Relaxed surfaces of CdZn4O5 (I-4m2)

Miller indices refer to the conventional cell with roughly a = 3.3 Å, c = 23.8 Å. A slab's termination, or an adsorbate's site, needn't be the most stable one. Unless it was free, the lattice is the bulk crystal's, which may come from another functional.

A (1 1 10) slab (7 Cd, 35 O and 28 Zn atoms), relaxed in r2SCAN:
70
Lattice="4.6521 0 0 0 16.5272 0 0 0 24.651" pbc="T T F"
O 1.445 16.524 7.157
Cd 2.156 1.93 7.337
O 1.079 3.69 7.446
O 1.261 13.232 7.353
O 1.227 10.02 7.539
Zn 2.15 14.847 7.494
O 1.204 6.829 7.592
Zn 2.133 11.63 7.689
Zn 2.089 5.212 7.807
Zn 2.12 8.422 7.819
Cd 0.019 0.198 8.817
O 3.591 14.838 8.811
Zn 0.033 13.217 8.884
O 3.54 11.623 9.03
O 3.497 2.006 9.083
Zn 4.648 3.587 9.079
O 3.496 5.195 9.137
Zn 4.642 6.801 9.116
Zn 0.013 10.012 9.07
O 3.52 8.413 9.168
O 1.219 13.197 10.505
Zn 2.354 11.588 10.648
Cd 2.346 15.069 10.619
O 1.166 0.372 10.722
Zn 2.339 1.957 10.692
O 1.18 3.571 10.692
O 1.188 9.988 10.704
Zn 2.329 5.178 10.76
O 1.173 6.78 10.75
Zn 2.336 8.383 10.783
O 3.533 11.558 12.216
Zn 0.033 0.342 12.338
O 3.509 1.94 12.291
Zn 0.021 3.537 12.295
O 3.518 5.149 12.326
Zn 0.033 9.956 12.313
Cd 0.033 13.412 12.326
Zn 0.021 6.76 12.356
O 3.509 8.357 12.36
O 3.533 15.267 12.435
O 1.188 0.309 13.947
Zn 2.336 1.914 13.868
O 1.173 3.517 13.901
Zn 2.329 5.119 13.891
O 1.166 9.925 13.929
O 1.18 6.727 13.959
Zn 2.339 8.341 13.96
Cd 2.346 11.755 14.032
Zn 2.354 15.237 14.003
O 1.219 13.628 14.146
O 3.52 1.885 15.484
Zn 4.642 3.497 15.536
O 3.496 5.102 15.514
Zn 0.013 0.285 15.581
Zn 4.648 6.71 15.572
O 3.497 8.291 15.568
O 3.54 15.202 15.621
Cd 0.019 10.1 15.834
O 3.591 11.986 15.84
Zn 0.033 13.608 15.767
Zn 2.12 1.876 16.832
Zn 2.089 5.086 16.844
Zn 2.133 15.195 16.962
O 1.227 0.278 17.112
O 1.204 3.469 17.059
O 1.079 6.607 17.205
Zn 2.15 11.978 17.157
Cd 2.156 8.367 17.314
O 1.261 13.593 17.298
O 1.445 10.3 17.494

A (100) slab (7 Cd, 35 O and 28 Zn atoms), relaxed in r2SCAN:
70
Lattice="3.2895 0 0 0 23.4851 0 0 0 24.2486" pbc="T T F"
O 0 21.908 7.107
O 0 7.996 7.249
O 0 13.171 7.227
O 0 3.616 7.292
Cd 1.645 11.905 7.29
O 0 17.535 7.283
Zn 1.645 21.097 7.436
Zn 1.645 2.792 7.531
Zn 1.645 7.174 7.482
Zn 1.645 16.702 7.498
O 1.645 10.294 8.746
Cd 0 23.435 8.653
Zn 0 9.21 8.794
Zn 0 14.26 8.829
O 1.645 1.37 8.855
Zn 0 4.767 8.886
O 1.645 5.842 8.912
O 1.645 15.346 8.902
Zn 0 18.709 8.853
O 1.645 19.791 8.88
O 0 22.053 10.419
Zn 1.645 2.479 10.512
O 0 3.599 10.504
Zn 1.645 7.002 10.527
O 0 8.108 10.477
Cd 1.645 11.709 10.464
O 0 13.131 10.487
Zn 1.645 16.482 10.529
O 0 17.592 10.513
Zn 1.645 20.959 10.497
O 1.645 1.376 12.124
Zn 0 4.723 12.124
O 1.645 5.851 12.124
Zn 0 9.203 12.124
O 1.645 10.289 12.124
Zn 0 14.231 12.124
O 1.645 15.335 12.124
Zn 0 18.731 12.124
O 1.645 19.845 12.124
Cd 0 23.423 12.124
Zn 1.645 2.479 13.737
O 0 3.599 13.745
Zn 1.645 7.002 13.722
Zn 1.645 16.482 13.719
O 0 17.592 13.735
O 0 8.108 13.772
Cd 1.645 11.709 13.784
O 0 13.131 13.762
Zn 1.645 20.959 13.752
O 0 22.053 13.829
O 1.645 5.842 15.337
O 1.645 15.346 15.347
O 1.645 1.37 15.394
Zn 0 4.767 15.363
Zn 0 14.26 15.42
Zn 0 18.709 15.395
O 1.645 19.791 15.369
Zn 0 9.21 15.455
O 1.645 10.294 15.502
Cd 0 23.435 15.596
Zn 1.645 2.792 16.717
Zn 1.645 7.174 16.767
Zn 1.645 16.702 16.75
Zn 1.645 21.097 16.813
O 0 3.616 16.956
O 0 7.996 16.999
Cd 1.645 11.905 16.959
O 0 13.171 17.021
O 0 17.535 16.965
O 0 21.908 17.141

A (118) slab (12 Cd, 60 O and 48 Zn atoms), relaxed in r2SCAN with the first 46 atoms held:
120
Lattice="9.3042 0 0 2.326 14.9818 0 0 0 25.3187" pbc="T T F"
Cd 2.326 12.093 10.836
Cd 6.978 12.093 10.836
O 5.815 13.933 10.811
O 10.467 13.933 10.811
O 5.815 10.252 10.862
O 10.467 10.252 10.862
Zn 2.326 8.658 11.082
Zn 6.978 8.658 11.082
O 1.163 7.065 11.304
O 5.815 7.065 11.304
Zn 2.326 5.473 11.526
Zn 6.978 5.473 11.526
O 1.163 3.88 11.748
O 5.815 3.88 11.748
Zn 2.326 2.286 11.969
Zn 6.978 2.286 11.969
O 1.163 0.694 12.191
O 5.815 0.694 12.191
Zn 4.652 14.083 12.413
Zn 9.304 14.083 12.413
O 3.489 12.489 12.634
O 8.141 12.489 12.634
O 3.489 8.808 12.685
O 8.141 8.808 12.685
Cd 4.652 10.648 12.659
Cd 9.304 10.648 12.659
Zn 4.652 7.213 12.905
Zn 9.304 7.213 12.905
O 3.489 5.621 13.127
O 8.141 5.621 13.127
Zn 4.652 4.028 13.349
Zn 9.304 4.028 13.349
O 3.489 2.435 13.571
O 8.141 2.435 13.571
Zn 4.652 0.842 13.792
Zn 9.304 0.842 13.792
O 5.815 14.231 14.014
O 10.467 14.231 14.014
Zn 2.326 12.638 14.236
Zn 6.978 12.638 14.236
O 1.163 7.363 14.508
O 5.815 7.363 14.508
Cd 2.326 9.204 14.482
Cd 6.978 9.204 14.482
O 5.815 11.044 14.457
O 10.467 11.044 14.457
O 10.302 13.138 7.103
O 6.139 13.139 7.264
Cd 8.216 13.401 7.549
O 5.611 9.726 7.701
O 10.498 9.938 7.749
Zn 6.399 11.356 7.708
Zn 1.943 11.641 7.728
O 1.224 6.697 8.167
O 5.828 6.672 8.171
Zn 6.707 8.315 8.208
Zn 2.06 8.362 8.155
O 1.217 3.472 8.627
O 5.797 3.528 8.61
Zn 2.083 5.12 8.601
Zn 6.731 5.135 8.629
Cd 10.603 14.542 8.618
Cd 4.754 13.655 8.815
O 7.976 11.583 8.947
O 6.041 0.214 8.963
Zn 6.641 1.969 9.035
O 3.485 11.788 8.954
O 1.004 0.305 9.063
Zn 2.045 1.884 9.113
Zn 9.232 10.151 9.234
Zn 4.518 10.116 9.298
O 3.474 8.468 9.506
O 8.149 8.477 9.48
Zn 4.619 6.884 9.685
Zn 9.298 6.903 9.675
O 3.495 5.271 9.948
O 8.162 5.294 9.934
Zn 9.282 3.703 10.115
Zn 4.593 3.662 10.152
O 3.522 2.005 10.357
O 8.12 2.122 10.351
Zn 4.768 0.38 10.519
Zn 9.235 0.555 10.798
Zn 2.257 5.761 14.519
Zn 7.096 5.934 14.8
O 1.135 4.198 14.969
O 5.856 4.306 14.96
Zn 2.3 2.619 15.203
Zn 6.922 2.646 15.168
O 1.174 1.028 15.38
O 5.831 1.037 15.375
Zn 4.634 14.404 15.641
Zn 9.283 14.403 15.636
O 3.477 12.829 15.816
O 8.147 12.82 15.836
Zn 4.523 11.182 16.023
Zn 9.229 11.147 16.082
Zn 4.377 4.456 16.196
Zn 8.96 4.323 16.292
O 3.331 6.028 16.251
O 8.361 6.079 16.365
O 3.485 9.516 16.365
O 7.98 9.709 16.368
Cd 4.756 7.655 16.505
Zn 9.054 1.136 16.704
Zn 4.413 1.239 16.704
O 8.131 2.753 16.711
O 3.536 2.878 16.688
Cd 1.288 6.736 16.699
Zn 6.712 13.011 17.116
O 5.851 14.665 17.142
Zn 2.056 12.908 17.16
O 10.504 14.56 17.158
Zn 1.939 9.637 17.589
Zn 6.412 9.958 17.608
O 10.49 11.338 17.573
O 5.624 11.59 17.613
Cd 8.211 7.891 17.768
O 6.139 8.176 18.056
O 10.298 8.141 18.215

A (1 1 10) slab (11 Cd, 55 O and 44 Zn atoms), relaxed in r2SCAN with the first 38 atoms held:
110
Lattice="4.6521 0 0 0 16.5272 0 0 0 31.2616" pbc="T T F"
O 3.489 1.934 12.415
Zn 0 3.541 12.37
Zn 0 0.326 12.46
O 3.489 15.244 12.503
Zn 2.326 8.334 13.844
O 1.163 9.944 13.801
Zn 2.326 5.12 13.934
O 1.163 6.727 13.889
Zn 2.326 1.904 14.023
O 1.163 3.512 13.978
Cd 2.326 11.776 13.978
O 1.163 0.297 14.068
Zn 2.326 15.217 14.112
O 1.163 13.608 14.156
O 3.489 5.09 15.541
Zn 0 6.698 15.497
O 3.489 8.307 15.453
O 3.489 1.875 15.631
Zn 0 3.483 15.586
Cd 0 10.139 15.631
Zn 0 0.267 15.675
O 3.489 15.187 15.72
O 3.489 11.971 15.808
Zn 0 13.58 15.765
Zn 2.326 5.061 17.149
O 1.163 6.67 17.106
Zn 2.326 1.846 17.239
O 1.163 3.453 17.194
O 1.163 0.238 17.283
Cd 2.326 8.502 17.283
Zn 2.326 15.158 17.328
Zn 2.326 11.943 17.418
O 1.163 13.55 17.373
O 1.163 10.334 17.461
O 3.489 1.817 18.847
Zn 0 3.424 18.802
O 3.489 5.033 18.759
Zn 0 0.209 18.892
O 1.415 0.003 7.254
Cd 2.158 1.924 7.438
O 1.211 10.016 7.45
O 1.238 13.244 7.353
O 1.045 3.665 7.517
O 1.184 6.805 7.543
Zn 2.131 14.851 7.55
Zn 2.105 11.629 7.637
Zn 2.087 8.409 7.734
Zn 2.064 5.195 7.824
Cd 0.002 0.197 8.924
Zn 0.009 13.217 8.882
O 3.568 14.839 8.869
Zn 4.639 10.005 8.975
O 3.518 11.618 8.974
Zn 4.616 6.788 9.064
O 3.498 8.403 9.075
O 3.471 1.997 9.2
Zn 4.626 3.575 9.156
O 3.472 5.184 9.153
O 1.199 13.196 10.499
O 1.17 9.983 10.605
Zn 2.332 11.586 10.593
O 1.153 6.771 10.695
Zn 2.313 8.375 10.688
Cd 2.318 15.072 10.676
O 1.135 0.366 10.839
Zn 2.317 1.946 10.817
O 1.158 3.562 10.767
Zn 2.307 5.168 10.778
Zn 0.008 9.958 12.2
O 3.511 11.559 12.159
O 3.495 5.145 12.343
Zn 4.651 6.752 12.295
O 3.496 8.355 12.257
Cd 0.005 13.415 12.312
Cd 0.005 6.863 18.95
O 3.495 15.132 18.918
O 3.496 11.922 19.005
Zn 4.651 13.526 18.967
O 3.511 8.719 19.103
Zn 0.008 10.319 19.061
Zn 2.317 1.804 20.444
O 1.135 3.384 20.422
O 1.158 0.188 20.495
Zn 2.307 15.109 20.483
Cd 2.318 5.205 20.585
Zn 2.313 11.902 20.574
O 1.153 13.506 20.567
Zn 2.332 8.691 20.669
O 1.17 10.294 20.657
O 1.199 7.081 20.763
Zn 4.626 0.175 22.105
O 3.471 1.753 22.062
O 3.472 15.093 22.109
O 3.498 11.874 22.186
Zn 4.616 13.489 22.198
Cd 0.002 3.553 22.338
O 3.518 8.66 22.287
Zn 4.639 10.272 22.286
O 3.568 5.438 22.393
Zn 0.009 7.06 22.38
Zn 2.064 15.082 23.438
Zn 2.087 11.868 23.528
Zn 2.105 8.648 23.625
O 1.045 0.085 23.745
Zn 2.131 5.427 23.712
O 1.184 13.473 23.719
Cd 2.158 1.826 23.824
O 1.211 10.262 23.812
O 1.238 7.034 23.909
O 1.415 3.747 24.008

A (100) slab (11 Cd, 55 O and 44 Zn atoms), relaxed in r2SCAN with the first 30 atoms held:
110
Lattice="3.2895 0 0 0 23.4851 0 0 0 30.8277" pbc="T T F"
Zn 1.645 2.539 13.769
O 0 3.65 13.769
Zn 1.645 6.982 13.769
O 0 8.093 13.769
Cd 1.645 11.743 13.769
O 0 13.169 13.769
Zn 1.645 16.503 13.769
O 0 17.614 13.769
Zn 1.645 20.946 13.769
O 0 22.058 13.769
Cd 0 0 15.414
O 1.645 1.427 15.414
Zn 0 4.76 15.414
O 1.645 5.871 15.414
Zn 0 9.203 15.414
O 1.645 10.316 15.414
Zn 0 14.282 15.414
O 1.645 15.392 15.414
Zn 0 18.725 15.414
O 1.645 19.835 15.414
Zn 1.645 2.539 17.059
O 0 3.65 17.059
Zn 1.645 6.982 17.059
O 0 8.093 17.059
Cd 1.645 11.743 17.059
O 0 13.169 17.059
Zn 1.645 16.503 17.059
O 0 17.614 17.059
Zn 1.645 20.946 17.059
O 0 22.058 17.059
O 0 21.92 7.107
O 0 13.198 7.233
O 0 3.626 7.311
O 0 8.016 7.257
Cd 1.645 11.93 7.298
O 0 17.541 7.295
Zn 1.645 21.108 7.443
Zn 1.645 7.196 7.495
Zn 1.645 16.709 7.512
Zn 1.645 2.807 7.555
Cd 0 23.451 8.647
O 1.645 10.316 8.748
Zn 0 9.229 8.805
Zn 0 14.277 8.842
O 1.645 1.382 8.88
Zn 0 4.789 8.898
O 1.645 5.862 8.924
O 1.645 15.359 8.923
Zn 0 18.72 8.862
O 1.645 19.8 8.885
O 0 22.058 10.41
Zn 1.645 2.506 10.534
O 0 3.621 10.518
Zn 1.645 7.022 10.543
O 0 8.125 10.481
Cd 1.645 11.725 10.47
O 0 13.152 10.504
Zn 1.645 16.5 10.546
O 0 17.604 10.525
Zn 1.645 20.962 10.508
Zn 0 4.754 12.136
O 1.645 5.87 12.139
Zn 0 9.21 12.139
O 1.645 10.299 12.119
Zn 0 14.269 12.128
Zn 0 18.735 12.14
O 1.645 19.843 12.131
Cd 0 23.458 12.081
O 1.645 1.412 12.156
O 1.645 15.37 12.157
O 1.645 1.412 18.671
Zn 0 4.754 18.692
O 1.645 5.87 18.689
Zn 0 9.21 18.689
O 1.645 10.299 18.709
Zn 0 14.269 18.699
O 1.645 15.37 18.671
Zn 0 18.735 18.688
O 1.645 19.843 18.696
Cd 0 23.458 18.747
Zn 1.645 2.506 20.294
O 0 3.621 20.31
Zn 1.645 7.022 20.284
O 0 8.125 20.346
O 0 13.152 20.324
Zn 1.645 16.5 20.281
O 0 17.604 20.303
Zn 1.645 20.962 20.32
Cd 1.645 11.725 20.357
O 0 22.058 20.417
O 1.645 1.382 21.948
Zn 0 4.789 21.93
O 1.645 5.862 21.904
O 1.645 15.359 21.905
O 1.645 19.8 21.943
Zn 0 9.229 22.023
Zn 0 14.277 21.986
Zn 0 18.72 21.966
O 1.645 10.316 22.079
Cd 0 23.451 22.181
Zn 1.645 2.807 23.272
Zn 1.645 7.196 23.333
Zn 1.645 16.709 23.316
Zn 1.645 21.108 23.385
O 0 3.626 23.517
Cd 1.645 11.93 23.529
O 0 17.541 23.533
O 0 8.016 23.571
O 0 13.198 23.594
O 0 21.92 23.721
